Relaxed structures from a DFT study of these cases:
- tetraisopropoxohafnium adsorbed on a full inhibitor layer of acetylacetone (enol) (bound by Hacac → C5H7O2* + ½ H2; 2.7 per nm²) on bare Cu(111)
- the reaction Hf(OiPr)4 → Hf(OiPr)3* + OiPr* (Hf(OiPr)4 = tetraisopropoxohafnium) at a full inhibitor layer of acetylacetone (enol) (bound by Hacac → C5H7O2* + ½ H2; 2.7 per nm²) on bare Cu(111)
- the reaction [C5H7O2]* + Hf(OiPr)4 → OiPr* + [C5H7O2]Hf(OiPr)3* (Hf(OiPr)4 = tetraisopropoxohafnium) at a full inhibitor layer of acetylacetone (enol) (bound by Hacac → C5H7O2* + ½ H2; 2.7 per nm²) on bare Cu(111)
- the reaction Hf(OiPr)4 → C12H27HfO4* + H* (by C-H scission; Hf(OiPr)4 = tetraisopropoxohafnium) at a full inhibitor layer of acetylacetone (enol) (bound by Hacac → C5H7O2* + ½ H2; 2.7 per nm²) on bare Cu(111)
- tetraisopropoxohafnium adsorbed on a full inhibitor layer of acetylacetone (enol) (bound by Hacac → C5H7O2* + ½ H2; 2.7 per nm²), less one molecule per cell, on bare Cu(111)
- the reaction Hf(OiPr)4 → Hf(OiPr)3* + OiPr* (Hf(OiPr)4 = tetraisopropoxohafnium) at a full inhibitor layer of acetylacetone (enol) (bound by Hacac → C5H7O2* + ½ H2; 2.7 per nm²), less one molecule per cell, on bare Cu(111)

They can include metastable forms and reference structures, such as a clean host or a free molecule. Learned potentials proposed many of the starting structures, and made any amorphous part.

A slab (C27Cu108H49HfO10), relaxed in r2SCAN+rVV10 with the first 54 atoms held:
195
Lattice="13.0813 0 0 -6.5407 11.3288 0 0 0 27.5" pbc="T T F"
Cu 2.907 0 6
Cu 7.267 0 6
Cu 11.628 0 6
Cu 0.727 1.259 6
Cu 5.087 1.259 6
Cu 9.448 1.259 6
Cu -1.454 2.518 6
Cu 2.907 2.518 6
Cu 7.267 2.518 6
Cu 0.727 3.776 6
Cu 5.087 3.776 6
Cu 9.448 3.776 6
Cu -1.454 5.035 6
Cu 2.907 5.035 6
Cu 7.267 5.035 6
Cu -3.634 6.294 6
Cu 0.727 6.294 6
Cu 5.087 6.294 6
Cu -1.454 7.553 6
Cu 2.907 7.553 6
Cu 7.267 7.553 6
Cu -3.634 8.811 6
Cu 0.727 8.811 6
Cu 5.087 8.811 6
Cu -5.814 10.07 6
Cu -1.453 10.07 6
Cu 2.907 10.07 6
Cu 1.454 0 8.055
Cu 5.814 0 8.055
Cu 10.174 0 8.055
Cu -0.727 1.259 8.055
Cu 3.634 1.259 8.055
Cu 7.994 1.259 8.055
Cu 1.454 2.518 8.055
Cu 5.814 2.518 8.055
Cu 10.174 2.518 8.055
Cu -0.727 3.776 8.055
Cu 3.634 3.776 8.055
Cu 7.994 3.776 8.055
Cu -2.907 5.035 8.055
Cu 1.454 5.035 8.055
Cu 5.814 5.035 8.055
Cu -0.727 6.294 8.055
Cu 3.634 6.294 8.055
Cu 7.994 6.294 8.055
Cu -2.907 7.553 8.055
Cu 1.454 7.553 8.055
Cu 5.814 7.553 8.055
Cu -5.087 8.811 8.055
Cu -0.727 8.811 8.055
Cu 3.634 8.811 8.055
Cu -2.907 10.07 8.055
Cu 1.454 10.07 8.055
Cu 5.814 10.07 8.055
Cu 2.163 1.247 10.068
Cu 6.548 1.254 10.105
Cu 10.907 1.265 10.105
Cu -0.018 2.507 10.127
Cu 4.348 2.502 10.064
Cu 8.716 2.52 10.133
Cu 2.178 3.783 10.114
Cu 6.539 3.75 10.091
Cu -0.011 5.018 10.108
Cu 4.349 5.027 10.097
Cu 8.731 5.013 10.098
Cu -2.186 6.275 10.09
Cu 2.192 6.282 10.114
Cu 6.527 6.293 10.093
Cu -4.349 7.549 10.142
Cu 0.001 7.545 10.077
Cu 4.346 7.538 10.103
Cu -2.209 8.804 10.14
Cu 2.188 8.784 10.108
Cu 6.535 8.798 10.087
Cu -4.363 10.035 10.12
Cu -0.026 10.054 10.095
Cu 4.349 10.06 10.071
Cu -2.181 11.308 10.091
Cu 2.172 11.315 10.067
Cu 6.538 11.317 10.081
Cu 10.884 3.762 10.167
Cu 2.883 0.011 12.078
Cu 0.728 1.22 12.132
Cu 5.065 1.245 12.107
Cu 9.455 1.179 12.08
Cu 2.901 2.476 12.09
Cu 5.074 3.716 12.085
Cu 0.729 3.754 12.148
Cu 7.225 5.032 12.054
Cu 0.717 6.289 12.115
Cu 5.146 6.284 12.13
Cu 9.433 6.305 12.114
Cu -1.417 7.524 12.076
Cu 7.243 7.549 12.134
Cu 0.739 8.796 12.112
Cu 5.086 8.834 12.096
Cu 2.902 10.06 12.125
Cu 7.238 10.075 12.121
Cu 0.736 11.297 12.104
Cu 5.085 11.292 12.099
Cu 7.206 2.464 12.194
Cu 11.632 2.489 12.231
Cu 9.403 3.719 12.215
Cu 2.873 4.947 12.184
Cu -1.396 5.035 12.164
Cu 2.879 7.605 12.204
Cu -1.414 10.086 12.158
Cu -3.678 8.811 12.313
O 3.683 6.245 13.491
O 10.029 5.082 13.732
O 8.319 2.862 13.906
O -2.161 9.427 13.895
O -4.759 8.54 14.311
O 11.491 2.617 14.358
H 3.228 2.049 14.5
H 5.127 0.558 14.716
H 5.652 4.947 14.782
H 5.727 7.379 14.838
C 11.901 1.579 14.921
O 1.043 3.52 14.916
H 4.116 4.069 14.908
C 9.64 5.275 14.941
C 3.929 6.216 14.893
H 4.253 8.352 14.944
H 2.014 8.546 14.912
H 9.91 0.803 15.034
H -2.656 7.247 14.958
C -2.319 10.016 15.021
H 4.635 10.886 14.975
C 1.23 2.224 15.142
C 8.103 3.318 15.075
C 0.212 1.306 15.158
H -0.288 10.649 15.203
C 4.666 4.944 15.259
C 4.732 7.434 15.292
H -0.382 8.275 15.335
H 0.482 0.292 15.428
C 10.91 0.54 15.378
C 2.636 1.836 15.404
H 6.167 2.521 15.401
H 2.95 6.244 15.394
C -4.581 9.081 15.435
C -1.291 11.032 15.397
H 2.723 0.78 15.633
C 8.709 4.466 15.597
C -2.823 6.426 15.655
C -3.42 9.78 15.836
C 7.132 2.541 15.914
C 1.632 8.724 15.921
H 7.472 1.504 15.985
H -1.85 6.114 16.041
O 0.543 6.599 15.991
H 6.452 9.342 15.985
H 1.503 9.802 16.045
C 0.321 7.99 16.126
H 3.052 2.444 16.211
H 4.802 4.867 16.341
H 5.156 0.051 16.426
H 4.844 7.484 16.379
C 7.379 8.991 16.441
H 10.926 0.461 16.47
Hf 0.707 4.76 16.457
H -3.426 6.765 16.497
H 8.446 4.746 16.609
H 2.371 8.38 16.65
H 7.22 7.941 16.701
H -3.428 10.242 16.815
H 7.007 2.958 16.913
H 10.547 3.055 17.247
H -5.498 9.558 17.348
O -0.851 4.174 17.38
C -0.284 8.274 17.492
O 2.183 4.514 17.648
H -1.214 7.721 17.631
H -0.498 9.338 17.606
H -0.629 1.634 18.015
H 4.42 3.139 18.001
C -1.847 3.415 18.026
H 0.421 7.979 18.276
H 10.063 5.171 18.459
H 3.76 5.476 18.493
C -1.206 2.229 18.726
C 3.067 4.657 18.734
C 3.86 3.372 18.909
C 10.471 4.309 18.987
H 3.182 2.542 19.12
H 11.117 1.589 19.183
H -0.531 2.579 19.511
H 9.648 3.764 19.454
H 4.568 3.464 19.736
H -1.941 4.671 19.772
H 1.719 5.941 19.825
C 2.285 5.022 19.984
H 1.583 4.222 20.23
H 2.955 5.171 20.834

A slab (C27Cu108H49HfO10), relaxed in r2SCAN+rVV10 with the first 54 atoms held:
195
Lattice="13.0813 0 0 -6.5407 11.3288 0 0 0 27.5" pbc="T T F"
Cu 2.907 0 6
Cu 7.267 0 6
Cu 11.628 0 6
Cu 0.727 1.259 6
Cu 5.087 1.259 6
Cu 9.448 1.259 6
Cu -1.454 2.518 6
Cu 2.907 2.518 6
Cu 7.267 2.518 6
Cu 0.727 3.776 6
Cu 5.087 3.776 6
Cu 9.448 3.776 6
Cu -1.454 5.035 6
Cu 2.907 5.035 6
Cu 7.267 5.035 6
Cu -3.634 6.294 6
Cu 0.727 6.294 6
Cu 5.087 6.294 6
Cu -1.454 7.553 6
Cu 2.907 7.553 6
Cu 7.267 7.553 6
Cu -3.634 8.811 6
Cu 0.727 8.811 6
Cu 5.087 8.811 6
Cu -5.814 10.07 6
Cu -1.453 10.07 6
Cu 2.907 10.07 6
Cu 1.454 0 8.055
Cu 5.814 0 8.055
Cu 10.174 0 8.055
Cu -0.727 1.259 8.055
Cu 3.634 1.259 8.055
Cu 7.994 1.259 8.055
Cu 1.454 2.518 8.055
Cu 5.814 2.518 8.055
Cu 10.174 2.518 8.055
Cu -0.727 3.776 8.055
Cu 3.634 3.776 8.055
Cu 7.994 3.776 8.055
Cu -2.907 5.035 8.055
Cu 1.454 5.035 8.055
Cu 5.814 5.035 8.055
Cu -0.727 6.294 8.055
Cu 3.634 6.294 8.055
Cu 7.994 6.294 8.055
Cu -2.907 7.553 8.055
Cu 1.454 7.553 8.055
Cu 5.814 7.553 8.055
Cu -5.087 8.811 8.055
Cu -0.727 8.811 8.055
Cu 3.634 8.811 8.055
Cu -2.907 10.07 8.055
Cu 1.454 10.07 8.055
Cu 5.814 10.07 8.055
Cu 2.171 1.241 10.089
Cu 6.552 1.264 10.115
Cu 10.902 1.251 10.079
Cu -0.003 2.507 10.075
Cu 4.348 2.509 10.066
Cu 8.704 2.516 10.133
Cu 2.178 3.791 10.113
Cu 6.547 3.754 10.121
Cu 10.887 3.767 10.106
Cu -0.001 5.026 10.08
Cu 4.344 5.034 10.105
Cu 8.72 5.019 10.097
Cu -2.193 6.278 10.104
Cu 2.187 6.291 10.118
Cu 6.519 6.272 10.107
Cu -4.349 7.536 10.111
Cu -0.001 7.546 10.082
Cu 4.348 7.542 10.097
Cu -2.188 8.809 10.11
Cu 2.183 8.79 10.114
Cu 6.542 8.817 10.101
Cu -4.376 10.048 10.128
Cu -0.022 10.064 10.103
Cu 4.348 10.065 10.083
Cu -2.19 11.308 10.09
Cu 2.173 11.324 10.074
Cu 6.546 11.298 10.127
Cu 2.871 0.054 12.108
Cu 9.466 1.216 12.106
Cu 0.701 1.267 12.119
Cu 5.078 1.267 12.075
Cu 2.889 2.504 12.104
Cu 11.639 2.491 12.121
Cu 5.063 3.732 12.085
Cu 0.701 3.756 12.129
Cu -1.423 5.006 12.126
Cu 7.217 5.02 12.117
Cu 0.691 6.277 12.109
Cu -1.432 7.517 12.118
Cu 7.249 7.552 12.073
Cu -3.655 8.738 12.149
Cu 0.709 8.801 12.131
Cu 5.066 8.838 12.087
Cu 2.894 10.076 12.126
Cu 0.74 11.299 12.112
Cu 5.067 11.327 12.119
Cu 9.504 3.709 12.158
Cu 2.853 4.956 12.2
Cu -3.599 6.287 12.159
Cu 5.134 6.306 12.155
Cu 2.852 7.614 12.19
Cu -1.403 10.067 12.16
Cu 7.26 2.488 12.261
Cu 7.247 10.074 12.268
O 3.635 6.286 13.488
O 8.683 5.002 13.624
O -2.932 10.105 13.627
O 7.511 2.399 14.257
O 7.316 9.69 14.27
H 4.985 0.79 14.68
H 2.865 3.407 14.699
H 2.626 1.648 14.791
H 0.886 7.536 14.818
H 0.347 1.03 14.908
H 10.028 1.615 14.896
H 4.856 4.453 14.945
C 8.525 5.167 14.908
H 5.881 5.89 14.897
C 3.786 6.342 14.914
H 8.126 7.238 14.899
H 4.928 8.161 14.892
C -2.929 10.518 14.861
H 11.192 0.28 14.953
H 3.176 8.415 14.988
H -3.256 6.823 15.115
H -0.809 10.59 15.078
H -1.474 8.159 15.182
C 2.522 2.584 15.335
C 4.961 5.475 15.322
C 3.998 7.784 15.333
C -1.682 11.212 15.292
C 7.668 2.863 15.415
H 2.856 5.954 15.354
C 8.81 6.542 15.404
C -5.306 9.92 15.421
C 10.797 1.132 15.508
C 0.098 1.929 15.456
C 1.111 2.848 15.737
H 0.795 9.09 15.659
C -3.998 10.373 15.725
C -1.229 2.135 15.845
C 8.106 4.165 15.757
C 0.586 8.02 15.752
C -0.884 7.757 16.022
O -1.111 6.36 16.061
H 3.158 2.574 16.226
H 4.839 0.164 16.343
H 7.397 0.913 16.253
H 5.842 10.055 16.331
H 10.312 0.791 16.427
O 0.916 3.951 16.351
H 5.069 5.437 16.409
H 4.069 7.865 16.421
O -1.619 3.159 16.504
H 8.706 6.628 16.485
C 7.305 1.952 16.563
H 1.192 7.616 16.569
C 6.838 9.69 16.579
H 6.752 8.612 16.747
H 6.263 2.135 16.843
H 8.092 4.411 16.811
H -3.822 10.669 16.751
Hf -0.718 4.927 17.296
C -1.354 8.383 17.327
H -1.204 9.464 17.328
H 7.921 2.143 17.443
H -2.413 8.176 17.491
H 7.19 10.155 17.499
H 2.996 4.898 17.698
H -0.786 7.958 18.16
H 9.51 3.372 18.274
O 0.601 5.664 18.494
O -2.202 4.849 18.563
C 2.883 4.965 18.781
H 8.368 5.544 18.796
H 2.127 6.968 18.78
C 9.877 4.024 19.083
C 1.803 5.977 19.138
H 2.605 3.977 19.158
H 3.841 5.248 19.224
C 8.726 4.883 19.588
H 11.251 2.518 19.796
H 7.892 4.266 19.93
C 10.442 3.141 20.186
H 9.064 5.506 20.418
H 9.673 2.485 20.601
C 1.57 6.058 20.638
H 0.778 6.774 20.859
H 10.844 3.762 20.99
H 1.264 5.081 21.019
H 2.478 6.366 21.161

A slab (C15Cu108H21O6), relaxed in r2SCAN+rVV10 with the first 54 atoms held:
150
Lattice="13.0813 0 0 -6.5407 11.3288 0 0 0 25" pbc="T T F"
Cu 2.907 0 6
Cu 7.267 0 6
Cu 11.628 0 6
Cu 0.727 1.259 6
Cu 5.087 1.259 6
Cu 9.448 1.259 6
Cu -1.454 2.518 6
Cu 2.907 2.518 6
Cu 7.267 2.518 6
Cu 0.727 3.776 6
Cu 5.087 3.776 6
Cu 9.448 3.776 6
Cu -1.454 5.035 6
Cu 2.907 5.035 6
Cu 7.267 5.035 6
Cu -3.634 6.294 6
Cu 0.727 6.294 6
Cu 5.087 6.294 6
Cu -1.454 7.553 6
Cu 2.907 7.553 6
Cu 7.267 7.553 6
Cu -3.634 8.811 6
Cu 0.727 8.811 6
Cu 5.087 8.811 6
Cu -5.814 10.07 6
Cu -1.453 10.07 6
Cu 2.907 10.07 6
Cu 1.454 0 8.056
Cu 5.814 0 8.056
Cu 10.174 0 8.056
Cu -0.727 1.259 8.056
Cu 3.634 1.259 8.056
Cu 7.994 1.259 8.056
Cu 1.454 2.518 8.056
Cu 5.814 2.518 8.056
Cu 10.174 2.518 8.056
Cu -0.727 3.776 8.056
Cu 3.634 3.776 8.056
Cu 7.994 3.776 8.056
Cu -2.907 5.035 8.056
Cu 1.454 5.035 8.056
Cu 5.814 5.035 8.056
Cu -0.727 6.294 8.056
Cu 3.634 6.294 8.056
Cu 7.994 6.294 8.056
Cu -2.907 7.553 8.056
Cu 1.454 7.553 8.056
Cu 5.814 7.553 8.056
Cu -5.087 8.811 8.056
Cu -0.727 8.811 8.056
Cu 3.634 8.811 8.056
Cu -2.907 10.07 8.056
Cu 1.454 10.07 8.056
Cu 5.814 10.07 8.056
Cu 2.157 1.237 10.121
Cu 6.538 1.237 10.075
Cu 10.904 1.268 10.106
Cu 4.36 2.504 10.069
Cu 8.713 2.505 10.08
Cu 2.153 3.765 10.102
Cu 6.546 3.778 10.112
Cu 10.902 3.752 10.106
Cu 0.007 5.012 10.105
Cu 4.352 5.014 10.083
Cu 8.703 5.035 10.138
Cu -2.21 6.283 10.093
Cu 2.177 6.284 10.088
Cu 6.543 6.274 10.141
Cu -0.007 7.54 10.073
Cu 4.351 7.536 10.076
Cu 8.711 7.537 10.144
Cu -2.197 8.806 10.117
Cu 2.173 8.797 10.086
Cu 6.532 8.794 10.091
Cu -4.373 10.053 10.109
Cu -0.016 10.055 10.112
Cu 4.348 10.059 10.069
Cu -6.54 11.327 10.122
Cu -2.189 11.306 10.098
Cu 2.18 11.312 10.081
Cu -0.003 2.503 10.195
Cu 2.914 0.027 12.127
Cu 9.413 1.22 12.114
Cu 5.111 1.27 12.096
Cu 2.937 2.508 12.072
Cu 7.261 2.468 12.095
Cu 9.427 3.718 12.096
Cu 5.06 3.757 12.11
Cu -1.444 5.025 12.073
Cu 2.911 5.043 12.116
Cu 0.733 6.314 12.11
Cu 5.022 6.284 12.111
Cu -1.408 7.526 12.093
Cu 2.885 7.544 12.139
Cu -3.607 8.768 12.132
Cu 0.742 8.794 12.137
Cu 5.011 8.793 12.096
Cu 2.881 10.051 12.13
Cu 7.199 10.074 12.12
Cu 0.738 11.313 12.134
Cu 5.037 11.285 12.079
Cu 11.584 2.518 12.223
Cu 0.731 3.816 12.22
Cu 7.234 4.998 12.241
Cu 9.461 6.244 12.196
Cu 7.174 7.505 12.16
Cu -1.372 10.065 12.183
Cu 0.743 1.197 12.268
O 7.891 8.751 13.665
O -2.823 10.074 13.706
O 11.611 2.294 14.233
O 1.069 3.684 14.212
O 7.081 4.863 14.208
O -3.499 6.333 14.156
C 0.701 1.345 14.524
C -0.73 1.346 14.614
C 1.47 2.554 14.602
H -1.046 5.113 14.629
H 6.706 2.285 14.721
H 3.5 3.204 14.832
H 4.194 11.282 14.833
H 1.186 0.468 14.944
C 9.943 5.376 14.918
C 8.036 8.68 14.945
C 7.774 4.104 14.966
C -2.876 9.878 14.98
C 11.692 0.181 15.306
H 3.24 1.483 15.25
C 2.813 2.485 15.283
C 9.121 4.301 15.299
H 5.784 10.622 15.319
C -1.729 5.425 15.432
H 7.129 6.831 15.353
H 6.016 8.183 15.37
H -0.83 9.62 15.434
C 7.046 2.923 15.548
H -1.359 11.287 15.471
C -3.97 9.281 15.61
H -1.47 6.453 15.691
C 7.021 7.872 15.674
C -1.655 10.271 15.746
H 9.572 3.563 15.949
H 6.148 3.276 16.063
H 7.659 2.332 16.226
H 11.492 0.479 16.341
H 2.672 2.766 16.333
H -1.558 4.758 16.276
H -3.921 9.159 16.683
H 7.126 7.941 16.755
H -1.789 10.195 16.823
